Relaxed structures: I41/amd YSi2(001) on Pm-3m NbRh3(100)

1 cell of YSi2(001) on 1 of NbRh3(100), with [100] along [010]; the film is strained by −2.4% and −2.4% in the plane and +3.2% along its normal. The learned potential PET-MAD placed the film on the substrate, for up to three pairs of terminations. DFT then relaxed up to 6 Å on each side of the interface, with the rest of the substrate held and the rest of the film rigid, and the same atoms of each slab alone.

The interface (3 Nb, 9 Rh, 8 Si and 4 Y atoms), relaxed in r2SCAN+rVV10:
24
Lattice="3.8597 0 0 0 3.8597 0 0 0 38.4" pbc="T T F"
Rh 1.93 1.93 7.111
Nb 0.002 3.859 7.158
Rh 1.928 0 8.971
Rh 3.859 1.928 8.97
Rh 1.93 1.93 10.92
Nb 3.859 0.001 10.958
Rh 1.93 0 12.837
Rh 0 1.93 12.839
Nb 0 0 14.809
Rh 1.93 1.93 14.76
Rh 1.93 0 16.704
Rh 0 1.929 16.732
Si 1.93 1.929 17.998
Y 0.001 3.859 19.285
Si 1.931 1.929 20.408
Si 0 1.929 21.725
Y 1.931 3.858 22.95
Si 0.001 1.928 24.147
Si 0.005 0 25.474
Y 1.934 1.931 26.612
Si 0.001 0.001 27.817
Si 1.93 0 29.12
Y 3.859 1.928 30.294
Si 1.926 3.856 31.424

The strained slab of I41/amd YSi2(001) alone (8 Si and 4 Y atoms), relaxed in r2SCAN+rVV10:
12
Lattice="3.8597 0 0 0 3.8597 0 0 0 26.88" pbc="T T F"
Si 1.933 1.924 6.743
Y 0.004 3.853 7.86
Si 1.934 1.924 9.032
Si 0.004 1.924 10.367
Y 1.935 3.854 11.595
Si 0.004 1.924 12.772
Si 0.009 3.856 14.1
Y 1.938 1.927 15.237
Si 0.005 3.856 16.442
Si 1.934 3.855 17.745
Y 0.003 1.924 18.92
Si 1.93 3.852 20.05

The interface (3 Nb, 9 Rh, 8 Si and 4 Y atoms), relaxed in r2SCAN+rVV10:
24
Lattice="3.8597 0 0 0 3.8597 0 0 0 38.4" pbc="T T F"
Rh 0.002 1.93 7.025
Rh 1.933 3.857 7.025
Rh 1.93 1.929 8.822
Nb 0 3.859 8.781
Rh 0.001 1.929 10.758
Rh 1.929 3.859 10.758
Nb 0 3.859 12.616
Rh 1.93 1.929 12.68
Rh 1.93 0 14.638
Rh 0 1.93 14.633
Nb 0 0 16.398
Rh 1.93 1.93 16.634
Si 1.93 0 18.13
Y 0 1.931 19.306
Si 1.93 0.001 20.496
Si 0.001 0.002 21.806
Y 1.932 1.932 23.119
Si 0.001 0.003 24.312
Si 0.006 1.934 25.639
Y 1.935 0.005 26.777
Si 0.002 1.935 27.982
Si 1.931 1.934 29.285
Y 0 0.002 30.459
Si 1.927 1.93 31.589
